Relaxed structures from a DFT study of CHC adsorbed on Rh(111) precovered with 13.9 O per nm²

They can include metastable forms and reference structures, such as a clean host or a free molecule. Learned potentials proposed many of the starting structures, and made any amorphous part.

A slab (C2HO14Rh64), relaxed in rev-vdW-DF2 with the first 32 atoms held:
81
Lattice="10.7803 0 0 -5.3901 9.336 0 0 0 25" pbc="T T F"
Rh 0 1.556 6
Rh 2.695 1.556 6
Rh 5.39 1.556 6
Rh 8.085 1.556 6
Rh -1.347 3.89 6
Rh 1.347 3.89 6
Rh 4.043 3.89 6
Rh 6.738 3.89 6
Rh -2.695 6.224 6
Rh 0 6.224 6
Rh 2.695 6.224 6
Rh 5.39 6.224 6
Rh -4.043 8.558 6
Rh -1.348 8.558 6
Rh 1.348 8.558 6
Rh 4.043 8.558 6
Rh 1.347 0.778 8.2
Rh 4.043 0.778 8.2
Rh 6.738 0.778 8.2
Rh 9.433 0.778 8.2
Rh 0 3.112 8.2
Rh 2.695 3.112 8.2
Rh 5.39 3.112 8.2
Rh 8.085 3.112 8.2
Rh -1.347 5.446 8.2
Rh 1.347 5.446 8.2
Rh 4.043 5.446 8.2
Rh 6.738 5.446 8.2
Rh -2.695 7.78 8.2
Rh 0 7.78 8.2
Rh 2.695 7.78 8.2
Rh 5.39 7.78 8.2
Rh 2.708 0.007 10.361
Rh 8.079 0.004 10.358
Rh -1.343 2.332 10.372
Rh 1.35 2.334 10.373
Rh 4.045 2.331 10.374
Rh 6.742 2.33 10.384
Rh -2.692 4.667 10.372
Rh 0.005 4.666 10.373
Rh 2.706 4.669 10.391
Rh 5.39 4.653 10.375
Rh -4.042 7.005 10.365
Rh -1.343 7.001 10.372
Rh 1.35 7.002 10.361
Rh 4.053 6.994 10.377
Rh 0.003 9.335 10.386
Rh 5.394 9.325 10.369
Rh 2.726 6.238 12.636
Rh 5.373 6.277 12.587
Rh -4.099 8.541 12.581
Rh 4.087 8.516 12.585
Rh -0.002 1.54 12.673
Rh 2.679 1.548 12.725
Rh 8.096 1.537 12.714
Rh 5.38 1.568 12.718
Rh -1.355 3.892 12.68
Rh 1.353 3.894 12.69
Rh 4.037 3.922 12.669
Rh 6.719 3.908 12.71
Rh -2.719 6.245 12.666
Rh 0.005 6.232 12.688
Rh -1.374 8.56 12.72
Rh 1.366 8.554 12.716
O 9.472 0.683 13.845
O -1.367 5.459 13.842
O 1.377 5.47 13.847
O 6.686 5.525 13.84
O -2.802 7.793 13.849
O 1.304 0.696 13.851
O 4.032 0.778 13.888
O 6.74 0.777 13.877
O -0.002 3.1 13.85
O 2.695 3.129 13.878
O 5.372 3.136 13.878
O 8.09 3.122 13.872
O -0.003 7.771 13.879
O 2.778 7.784 13.855
C 4.105 5.533 14.106
C 4.158 5.59 15.346
H 4.212 5.639 16.417

A slab (C2HO14Rh64), relaxed in rev-vdW-DF2 with the first 32 atoms held:
81
Lattice="10.7803 0 0 -5.3901 9.336 0 0 0 25" pbc="T T F"
Rh 0 1.556 6
Rh 2.695 1.556 6
Rh 5.39 1.556 6
Rh 8.085 1.556 6
Rh -1.347 3.89 6
Rh 1.347 3.89 6
Rh 4.043 3.89 6
Rh 6.738 3.89 6
Rh -2.695 6.224 6
Rh 0 6.224 6
Rh 2.695 6.224 6
Rh 5.39 6.224 6
Rh -4.043 8.558 6
Rh -1.348 8.558 6
Rh 1.348 8.558 6
Rh 4.043 8.558 6
Rh 1.347 0.778 8.2
Rh 4.043 0.778 8.2
Rh 6.738 0.778 8.2
Rh 9.433 0.778 8.2
Rh 0 3.112 8.2
Rh 2.695 3.112 8.2
Rh 5.39 3.112 8.2
Rh 8.085 3.112 8.2
Rh -1.347 5.446 8.2
Rh 1.347 5.446 8.2
Rh 4.043 5.446 8.2
Rh 6.738 5.446 8.2
Rh -2.695 7.78 8.2
Rh 0 7.78 8.2
Rh 2.695 7.78 8.2
Rh 5.39 7.78 8.2
Rh 8.087 -0.001 10.372
Rh -1.347 2.333 10.374
Rh 1.351 2.332 10.371
Rh 4.046 2.319 10.373
Rh 6.733 2.335 10.393
Rh -2.692 4.669 10.361
Rh 0.001 4.667 10.372
Rh 2.701 4.67 10.363
Rh 5.388 4.66 10.38
Rh -4.031 7.008 10.359
Rh -1.346 7.001 10.386
Rh 1.339 7.007 10.361
Rh 4.048 6.991 10.369
Rh -5.389 9.335 10.373
Rh -2.695 9.334 10.385
Rh 0 9.332 10.374
Rh 4.047 3.942 12.585
Rh 6.694 3.909 12.635
Rh 2.741 6.204 12.584
Rh 5.335 6.183 12.585
Rh -0.006 1.558 12.682
Rh 2.7 1.574 12.712
Rh 5.382 1.589 12.671
Rh 8.066 1.562 12.689
Rh -1.365 3.9 12.691
Rh 1.358 3.908 12.663
Rh -2.726 6.222 12.723
Rh 0.015 6.226 12.715
Rh -4.064 8.54 12.72
Rh 4.034 8.543 12.671
Rh -1.351 8.569 12.717
Rh 1.352 8.551 12.721
O 9.422 0.765 13.849
O 0.009 3.126 13.843
O 8.043 3.137 13.846
O 2.735 3.192 13.84
O 1.443 5.456 13.847
O 2.728 7.698 13.848
O 5.339 7.686 13.846
O 1.331 0.79 13.875
O 4.049 0.8 13.878
O 6.728 0.794 13.878
O -1.351 5.439 13.881
O 6.643 5.452 13.858
O -2.706 7.782 13.883
O 0.002 7.779 13.885
C 5.316 3.196 14.104
C 5.263 3.251 15.345
H 5.212 3.304 16.416

A slab (C2HO14Rh64), relaxed in rev-vdW-DF2 with the first 32 atoms held:
81
Lattice="10.7803 0 0 -5.3901 9.336 0 0 0 25" pbc="T T F"
Rh 0 1.556 6
Rh 2.695 1.556 6
Rh 5.39 1.556 6
Rh 8.085 1.556 6
Rh -1.347 3.89 6
Rh 1.347 3.89 6
Rh 4.043 3.89 6
Rh 6.738 3.89 6
Rh -2.695 6.224 6
Rh 0 6.224 6
Rh 2.695 6.224 6
Rh 5.39 6.224 6
Rh -4.043 8.558 6
Rh -1.348 8.558 6
Rh 1.348 8.558 6
Rh 4.043 8.558 6
Rh 1.347 0.778 8.2
Rh 4.043 0.778 8.2
Rh 6.738 0.778 8.2
Rh 9.433 0.778 8.2
Rh 0 3.112 8.2
Rh 2.695 3.112 8.2
Rh 5.39 3.112 8.2
Rh 8.085 3.112 8.2
Rh -1.347 5.446 8.2
Rh 1.347 5.446 8.2
Rh 4.043 5.446 8.2
Rh 6.738 5.446 8.2
Rh -2.695 7.78 8.2
Rh 0 7.78 8.2
Rh 2.695 7.78 8.2
Rh 5.39 7.78 8.2
Rh 2.676 4.667 10.35
Rh 5.365 4.669 10.326
Rh 2.689 9.313 10.341
Rh 0 0 10.372
Rh 2.7 0.004 10.379
Rh 5.395 0.002 10.379
Rh 1.348 2.33 10.387
Rh 4.057 2.329 10.393
Rh 6.749 2.344 10.392
Rh 9.431 2.33 10.402
Rh -2.67 4.683 10.36
Rh -0.005 4.662 10.396
Rh -4.037 7.005 10.369
Rh -1.343 7.01 10.386
Rh 1.339 6.993 10.37
Rh 4.036 6.999 10.362
Rh 4.047 3.879 12.533
Rh 6.64 4.001 12.503
Rh 8.084 1.519 12.616
Rh 5.352 6.283 12.64
Rh 1.339 8.497 12.644
Rh -0.007 1.574 12.712
Rh 2.748 1.593 12.707
Rh 1.32 3.877 12.72
Rh -0.038 6.178 12.713
Rh 2.681 6.174 12.701
Rh -2.677 6.271 12.698
Rh -4.033 8.591 12.679
Rh -1.298 8.644 12.704
Rh 4.041 8.551 12.661
Rh 5.486 1.721 12.954
Rh -1.49 3.846 12.954
C 7.742 2.993 13.846
O 4.084 5.372 13.82
O 6.705 5.5 13.805
O 2.708 7.75 13.839
O 6.814 0.639 13.888
O 1.375 0.808 13.853
O 9.423 0.768 13.854
O -0.002 3.086 13.948
O 2.784 3.154 13.859
O 1.333 5.431 13.887
O -2.675 7.844 13.853
O -0.002 7.769 13.857
O 5.399 7.804 13.861
O 4.075 0.844 13.951
O -1.394 5.499 13.957
C 6.415 3.018 14.289
H 5.948 3.467 15.17
